Relaxed crystal structures

LiLaBi2 (P4/nmm), relaxed in r2SCAN:
{"group": "P4/nmm", "origin": 2, "cell": {"a": 4.51, "c": 11.326}, "sites": [["Li", "2a", 0.75, 0.25, 0], ["La", "2c", 0.25, 0.25, 0.2596], ["Bi", "2b", 0.75, 0.25, 0.5], ["Bi", "2c", 0.25, 0.25, 0.8411]]}

La3Au3Bi4 (I-43d), relaxed in r2SCAN:
{"group": "I-43d", "cell": {"a": 10.396}, "sites": [["La", "12a", 0.375, 0, 0.25], ["Au", "12b", 0.875, 0, 0.25], ["Bi", "16c", 0.0867, 0.0867, 0.0867]]}

Li3La3Bi4 (I-43d), relaxed in r2SCAN:
{"group": "I-43d", "cell": {"a": 10.259}, "sites": [["La", "12a", 0.375, 0, 0.25], ["Li", "12b", 0.875, 0, 0.25], ["Bi", "16c", 0.0746, 0.0746, 0.0746]]}

Ba3LaBi3 (R3c), relaxed in r2SCAN:
{"group": "R3c", "cell": {"a": 14.992, "c": 8.877}, "sites": [["La", "6a", 0, 0, 0.155], ["Ba", "18b", 0.8821, 0.2595, 0.6409], ["Bi", "18b", 0.8441, 0.0385, 0.4364]]}

Cs3LaBi2 (Ibam), relaxed in r2SCAN:
{"group": "Ibam", "cell": {"a": 17.617, "b": 9.355, "c": 8.281}, "sites": [["La", "4a", 0, 0, 0.25], ["Cs", "4b", 0.5, 0, 0.25], ["Cs", "8j", 0.315, 0.2845, 0], ["Bi", "8j", 0.0994, 0.1928, 0]]}

Cs2LiLaBi2 (Ibam), relaxed in r2SCAN:
{"group": "Ibam", "cell": {"a": 17.503, "b": 7.766, "c": 7.911}, "sites": [["La", "4a", 0, 0, 0.25], ["Li", "4b", 0.5, 0, 0.25], ["Cs", "8j", 0.322, 0.2165, 0], ["Bi", "8j", 0.0918, 0.2559, 0]]}

Cs2LiLaBi2 (P-4m2), relaxed in r2SCAN:
{"group": "P-4m2", "cell": {"a": 5.387, "c": 9.038}, "sites": [["La", "1a", 0, 0, 0], ["Li", "1b", 0.5, 0.5, 0], ["Bi", "2g", 0, 0.5, 0.1903], ["Cs", "2g", 0, 0.5, 0.6406]]}
